Relaxed structures from a DFT study of one Nb atom on free-standing monolayer 1H-TaS2 with one Ta vacancy

They can include metastable forms and reference structures, such as a clean host or a free molecule. Learned potentials proposed many of the starting structures, and made any amorphous part.

A slab (NbS32Ta15, net moment 2 μB), relaxed in rev-vdW-DF2:
48
Lattice="13.3021 0 0 -6.6511 11.52 0 0 0 17" pbc="T T F"
S 4.761 10.435 6.316
S 8.337 4.817 6.532
S 6.635 1.903 6.585
S 10.009 1.949 6.571
S -1.643 4.822 6.634
S 4.96 4.8 6.583
S 3.292 7.615 6.578
S -3.302 7.687 6.638
S 6.687 7.701 6.579
S 1.588 10.572 6.568
S 1.654 4.711 6.668
S -0.041 7.653 6.667
S -1.75 10.607 6.668
S 3.231 1.865 6.829
S -0.033 1.783 6.906
S -5.134 10.604 6.899
Ta 3.427 11.444 8.04
Ta 8.305 2.935 8.11
Ta 6.689 5.724 8.111
Ta 1.682 8.665 8.138
Ta 4.965 8.76 8.052
Ta -1.635 2.911 8.17
Ta 5.064 2.928 8.173
Ta 0.037 5.708 8.225
Ta 3.29 5.741 8.165
Ta 9.937 5.733 8.169
Ta -4.945 8.661 8.171
Ta -1.694 8.707 8.223
Ta -0.028 11.491 8.161
Ta 1.606 2.889 8.365
Ta -3.36 11.457 8.366
S 9.973 1.882 9.636
S 6.616 7.701 9.636
S 4.991 10.564 9.634
S 6.727 1.923 9.707
S 8.302 4.796 9.728
S 5.026 4.866 9.712
S 0.018 7.688 9.715
S 3.371 7.703 9.661
S 1.709 10.597 9.664
S -1.688 4.845 9.762
S 1.705 4.874 9.843
S -3.299 7.634 9.758
S -1.581 10.567 9.839
S 3.547 2.045 9.914
S -0.142 2.159 10.082
S -4.853 10.321 10.094
Nb 1.674 0.973 10.684

A slab (NbS32Ta15, net moment 2 μB), relaxed in rev-vdW-DF2:
48
Lattice="13.3021 0 0 -6.6511 11.52 0 0 0 17" pbc="T T F"
S 0.002 1.919 6.914
S 3.327 1.921 6.937
S 6.639 1.924 6.939
S -1.675 4.801 6.94
S 1.673 4.795 6.932
S 4.986 4.801 6.92
S 8.305 4.809 6.939
S -3.343 7.683 6.942
S 3.335 7.673 6.932
S 6.652 7.678 6.939
S -4.988 10.56 6.905
S -1.675 10.573 6.941
S 1.656 10.571 6.94
S 4.99 10.559 6.915
S 9.971 1.924 6.956
S -0.002 7.681 6.963
Ta -1.611 2.861 8.5
Ta 1.638 2.864 8.5
Ta 4.967 2.899 8.5
Ta 8.303 2.885 8.5
Ta 0.019 5.718 8.5
Ta -3.324 5.761 8.5
Ta 3.334 5.754 8.5
Ta 6.623 5.767 8.5
Ta 1.707 8.645 8.5
Ta -5.008 8.689 8.5
Ta -1.684 8.653 8.5
Ta 4.989 8.671 8.5
Nb -6.638 11.513 8.5
Ta -3.377 11.515 8.5
Ta -0.001 11.518 8.5
Ta 3.367 11.485 8.5
S 9.971 1.924 10.044
S -0.002 7.681 10.037
S 0.002 1.919 10.085
S 3.327 1.921 10.063
S 6.639 1.924 10.061
S -1.675 4.801 10.06
S 1.673 4.795 10.068
S 4.986 4.801 10.08
S 8.305 4.808 10.061
S -3.343 7.683 10.058
S 3.335 7.673 10.067
S 6.652 7.678 10.061
S -4.988 10.56 10.095
S -1.675 10.573 10.059
S 1.656 10.571 10.06
S 4.99 10.559 10.085
